Crystal record: AuCr4NiSe8 (F-43m)

AuCr4NiSe8 was built from InCr4NiSe8 (F-43m; itself a constructed crystal) by replacing In by Au.

How was it computed?
PBEsol: plane-wave DFT (our DFT code), gave the structure
SevenNet-l3i5: machine-learned potential, relaxed for itself
LDA: plane-wave DFT (VASP), at the PBEsol geometry

Computing times, on virtual CPUs of a shared AMD EPYC server
Method | k-points | One run
PBEsol (our DFT code) | 5×5×5 | 1.9 min on 1 CPU
LDA (VASP) | 5×5×5 | not given
r2SCAN (our DFT code) | 5×5×5 | 1.9 min on 1 CPU
SevenNet-l3i5 | n/a | under 1 s on 1 CPU
PBEsol+DMFT (w2dynamics) | 6×6×6 | not given
One run is the wall time to compute the 14-atom cell from scratch, at fixed geometry with those k-points, plus any analysis of its bands, orbitals and charges, which differs between methods. DMFT's k-points and times are for primitive cells, which can have fewer atoms, and one run covers its bands and all the iterations of its loop.

Bulk AuCr4NiSe8 was computed with parallel spins. At its relaxed geometry under PBEsol, one antiparallel start ends about 75 meV per magnetic atom higher, and no other order was tried.

Where are the atoms?
data_AuCr4NiSe8
_symmetry_space_group_name_H-M 'F-43m'
_symmetry_Int_Tables_number 216
_cell_length_a 10.276
_cell_length_b 10.276
_cell_length_c 10.276
_cell_angle_alpha 90
_cell_angle_beta 90
_cell_angle_gamma 90
loop_
_atom_site_label
_atom_site_fract_x
_atom_site_fract_y
_atom_site_fract_z
Cr1 0.129 0.129 0.629
Ni1 0 0 0
Se1 0.1112 0.1112 0.3888
Se2 0.129 0.129 0.871
Au1 0.25 0.25 0.25

What does the calculation predict?
Property | Method and value
Formation energy (eV/atom) | SevenNet-l3i5 gives −0.435
Spin moment per atom (μB) | LDA gives 0.68
Volume per atom (Å³) | SevenNet-l3i5 gives 20.66
Bulk modulus (GPa) | SevenNet-l3i5 gives 65

The hybrid HSE06 in our DFT code has no result, as its electronic state failed the program's own checks. The hybrid HSE06 in the program VASP has no result, as it failed a test of convergence. Dynamical mean-field theory (PBEsol+DMFT in w2dynamics; U = 4.5 eV and J = 0.7 eV on Cr d; U = 8.5 eV and J = 0.93 eV on Ni d; a static U of 3 eV on Se p) describes the paramagnet at 600 K. Such results depend on U and J, and some true Mott insulators stay metals. The paramagnet is a bad metal, in which d electrons of Cr scatter too strongly to form quasiparticles, so it has no mass enhancement. It has unscreened d moments of up to 3.1 μB.

What is known of its stability?
At 0 K, PBEsol finds no imaginary vibration at the zone centre, though r2SCAN in our DFT code finds it unstable, with imaginary vibration at the zone centre (down to 403i cm⁻¹).